Relaxed crystal structures

La3ZnO5Cl (P4/nmm), relaxed in r2SCAN:
{"group": "P4/nmm", "origin": 2, "cell": {"a": 4.069, "c": 19.479}, "sites": [["La", "2c", 0.25, 0.25, 0.0648], ["La", "2c", 0.25, 0.25, 0.2542], ["La", "2c", 0.25, 0.25, 0.6175], ["Zn", "2c", 0.25, 0.25, 0.8408], ["O", "2a", 0.75, 0.25, 0], ["O", "4f", 0.75, 0.25, 0.1594], ["O", "4f", 0.75, 0.25, 0.3185], ["Cl", "2c", 0.25, 0.25, 0.4522]]}

La3MgO5Cl (P4/nmm), relaxed in r2SCAN:
{"group": "P4/nmm", "origin": 2, "cell": {"a": 4.079, "c": 19.403}, "sites": [["La", "2c", 0.25, 0.25, 0.0653], ["La", "2c", 0.25, 0.25, 0.2535], ["La", "2c", 0.25, 0.25, 0.6176], ["Mg", "2c", 0.25, 0.25, 0.841], ["O", "2a", 0.75, 0.25, 0], ["O", "4f", 0.75, 0.25, 0.1593], ["O", "4f", 0.75, 0.25, 0.3182], ["Cl", "2c", 0.25, 0.25, 0.4522]]}

KLaTi2O6 (Cmcm), relaxed in r2SCAN:
{"group": "Cmcm", "cell": {"a": 3.878, "b": 34.173, "c": 3.869}, "sites": [["K", "4c", 0, 0.2868, 0.25], ["La", "4c", 0, 0.4058, 0.25], ["Ti", "4c", 0, 0.034, 0.25], ["Ti", "4c", 0, 0.1552, 0.25], ["O", "4c", 0, 0.9726, 0.25], ["O", "4c", 0, 0.5398, 0.25], ["O", "4c", 0, 0.0884, 0.25], ["O", "4c", 0, 0.8574, 0.25], ["O", "4c", 0, 0.6439, 0.25], ["O", "4c", 0, 0.2061, 0.25]]}

LiLaTi2O6 (Cmcm), relaxed in r2SCAN:
{"group": "Cmcm", "cell": {"a": 3.852, "b": 30.934, "c": 3.835}, "sites": [["Li", "4c", 0, 0.7485, 0.25], ["La", "4c", 0, 0.3946, 0.25], ["Ti", "4c", 0, 0.0378, 0.25], ["Ti", "4c", 0, 0.1725, 0.25], ["O", "4c", 0, 0.9701, 0.25], ["O", "4c", 0, 0.5448, 0.25], ["O", "4c", 0, 0.0986, 0.25], ["O", "4c", 0, 0.8419, 0.25], ["O", "4c", 0, 0.6603, 0.25], ["O", "4c", 0, 0.2295, 0.25]]}

Ba4La2NiO8 (I4/mmm), relaxed in r2SCAN:
{"group": "I4/mmm", "cell": {"a": 3.87, "c": 35.22}, "sites": [["Ni", "2a", 0, 0, 0], ["La", "4e", 0, 0, 0.4514], ["Ba", "4e", 0, 0, 0.1293], ["Ba", "4e", 0, 0, 0.2895], ["O", "4c", 0, 0.5, 0], ["O", "4e", 0, 0, 0.0606], ["O", "4e", 0, 0, 0.2147], ["O", "4e", 0, 0, 0.379]]}

K2La4Ti4O15 (P4/mmm), relaxed in r2SCAN:
{"group": "P4/mmm", "cell": {"a": 3.823, "c": 24.131}, "sites": [["K", "1c", 0.5, 0.5, 0], ["K", "1b", 0, 0, 0.5], ["La", "2h", 0.5, 0.5, 0.1611], ["La", "2g", 0, 0, 0.2836], ["Ti", "2g", 0, 0, 0.0791], ["Ti", "2h", 0.5, 0.5, 0.3708], ["O", "1a", 0, 0, 0], ["O", "4i", 0, 0.5, 0.0877], ["O", "2g", 0, 0, 0.1697], ["O", "2h", 0.5, 0.5, 0.2521], ["O", "4i", 0, 0.5, 0.3453], ["O", "2h", 0.5, 0.5, 0.4399]]}

NaLaTi2O6 (Cmcm), relaxed in r2SCAN:
{"group": "Cmcm", "cell": {"a": 3.848, "b": 33.113, "c": 3.829}, "sites": [["Na", "4c", 0, 0.2835, 0.25], ["La", "4c", 0, 0.4014, 0.25], ["Ti", "4c", 0, 0.0355, 0.25], ["Ti", "4c", 0, 0.1626, 0.25], ["O", "4c", 0, 0.972, 0.25], ["O", "4c", 0, 0.542, 0.25], ["O", "4c", 0, 0.0921, 0.25], ["O", "4c", 0, 0.8511, 0.25], ["O", "4c", 0, 0.6505, 0.25], ["O", "4c", 0, 0.2149, 0.25]]}

NaLaTi2O6 (P21/m), relaxed in r2SCAN:
{"group": "P2_1/m", "cell": {"a": 3.887, "b": 3.827, "c": 16.529, "beta": 95.67}, "sites": [["Na", "2e", 0.2237, 0.25, 0.4324], ["La", "2e", 0.1332, 0.25, 0.1968], ["Ti", "2e", 0.3226, 0.25, 0.6755], ["Ti", "2e", 0.4072, 0.25, 0.9304], ["O", "2e", 0.2811, 0.25, 0.5704], ["O", "2e", 0.3997, 0.25, 0.8165], ["O", "2e", 0.5308, 0.25, 0.0562], ["O", "2e", 0.6654, 0.25, 0.2974], ["O", "2e", 0.8352, 0.25, 0.699], ["O", "2e", 0.9433, 0.25, 0.9174]]}
